Relaxed crystal structures

Be2GaC (P-3m1), relaxed in r2SCAN:
{"group": "P-3m1", "cell": {"a": 2.968, "c": 5.287}, "sites": [["Be", "2d", "1/3", "2/3", 0.1098], ["Ga", "1b", 0, 0, 0.5], ["C", "1a", 0, 0, 0]]}

AgBe2C (P-3m1), relaxed in r2SCAN:
{"group": "P-3m1", "cell": {"a": 2.974, "c": 5.229}, "sites": [["Be", "2d", "1/3", "2/3", 0.109], ["Ag", "1b", 0, 0, 0.5], ["C", "1a", 0, 0, 0]]}
